Relaxed point defects in Sc2C (P-3m1)

Each is one defect in a periodic cell, named by the atoms that it adds and removes. Nearby atoms may have rearranged, and its site needn't be the most stable one. Unless it was free, the lattice is the bulk crystal's, which may come from another functional.

Pt in place of one Sc atom (C18PtSc35, net moment 3.3 μB), relaxed in r2SCAN:
54
Lattice="5.0069 -8.6723 0 -10.0139 0 0 -15.0208 8.6723 -11.2229" pbc="T T T"
C -16.685 -0.003 -11.206
C -13.357 -0.003 -11.206
C -15.021 2.879 -11.165
C -20.028 5.787 -11.206
C -16.7 5.787 -11.165
C -13.342 5.787 -11.165
Pt -20.028 1.927 -10.178
Sc -11.644 -0.891 -9.967
Sc -8.384 -0.891 -9.967
Sc -16.772 1.924 -9.967
Sc -13.269 1.924 -9.967
Sc -18.402 4.748 -9.967
Sc -11.639 4.748 -9.967
Sc -20.028 7.709 -9.975
Sc -15.021 4.818 -9.936
Sc -13.348 -1.929 -6.852
Sc -6.679 -1.929 -6.852
Sc -15.021 0.967 -6.852
Sc -11.682 0.964 -6.903
Sc -8.346 0.964 -6.903
Sc -10.014 3.854 -6.903
Sc -10.014 -1.947 -6.831
Sc -16.673 3.864 -6.831
Sc -13.369 3.864 -6.831
C -10.014 0.01 -5.68
C -11.674 2.886 -5.68
C -8.353 2.886 -5.68
C -11.682 -2.891 -5.596
C -8.346 -2.891 -5.596
C -5.007 -2.894 -5.625
C -13.349 0.002 -5.625
C -6.679 0.002 -5.625
C -15.021 2.892 -5.596
Sc -10.014 -3.854 -4.363
Sc -6.66 -3.863 -4.408
Sc -3.354 -3.863 -4.408
Sc -5.007 -0.964 -4.42
Sc -11.683 -0.946 -4.408
Sc -8.345 -0.946 -4.408
Sc -13.337 1.918 -4.408
Sc -10.014 1.927 -4.434
Sc -6.691 1.918 -4.408
Sc -3.362 -7.695 -1.198
Sc 0 -7.674 -1.163
Sc 3.362 -7.695 -1.198
Sc -5.007 -4.846 -1.198
Sc -1.667 -4.817 -1.16
Sc 1.667 -4.817 -1.16
Sc -6.706 -1.945 -1.163
Sc -3.308 -1.945 -1.163
Sc 0 -1.93 -1.16
C -6.722 -5.755 -0.052
C -3.292 -5.755 -0.052
C -10.014 -0.053 -0.052

Pt in place of one C atom (C17PtSc36, net moment 0.6 μB), relaxed in r2SCAN:
54
Lattice="5.0069 -8.6723 0 -10.0139 0 0 -15.0208 8.6723 -11.2229" pbc="T T T"
Pt -10.009 0.002 -10.521
Sc -16.683 1.931 -10.026
Sc -13.349 1.931 -10.026
Sc -21.69 4.821 -10.037
Sc -18.356 4.821 -10.037
Sc -15.016 4.818 -10.026
Sc -20.023 7.709 -10.037
Sc -20.023 2.361 -9.858
Sc -22.987 7.495 -9.858
Sc -17.059 7.495 -9.858
Sc -10.009 -1.929 -6.852
Sc -15.016 0.958 -6.85
Sc -11.682 0.968 -6.852
Sc -8.337 0.968 -6.852
Sc -16.693 3.861 -6.85
Sc -13.34 3.861 -6.851
Sc -13.353 -1.928 -6.821
Sc -6.665 -1.928 -6.821
Sc -10.009 3.864 -6.821
C -10.009 0.003 -5.652
C -11.675 -2.888 -5.621
C -8.344 -2.888 -5.621
C -5.002 -2.888 -5.619
C -13.345 0.006 -5.621
C -6.673 0.006 -5.621
C -15.016 2.894 -5.637
C -11.68 2.891 -5.621
C -8.339 2.891 -5.621
Sc -10.009 -3.855 -4.395
Sc -6.678 -3.855 -4.384
Sc -3.327 -3.855 -4.384
Sc -11.674 -0.958 -4.393
Sc -8.345 -0.958 -4.393
Sc -5.002 -0.953 -4.384
Sc -13.35 1.931 -4.395
Sc -10.009 1.925 -4.393
Sc -6.669 1.931 -4.395
Sc -8.344 -4.818 -1.279
Sc -5.002 -4.804 -1.288
Sc -1.661 -4.818 -1.279
Sc -6.662 -1.93 -1.288
Sc -3.343 -1.93 -1.288
Sc -5.002 0.97 -1.279
Sc -3.282 -7.677 -1.236
Sc 3.291 -7.677 -1.236
Sc 0.005 -1.984 -1.236
C -5.002 -2.888 -0.055
C -6.686 -5.767 -0.03
C -3.318 -5.766 -0.03
C 0.005 -5.779 -0.003
C -8.337 -2.908 -0.03
C -1.668 -2.908 -0.03
C -6.653 0.009 -0.03
C -3.352 0.009 -0.03
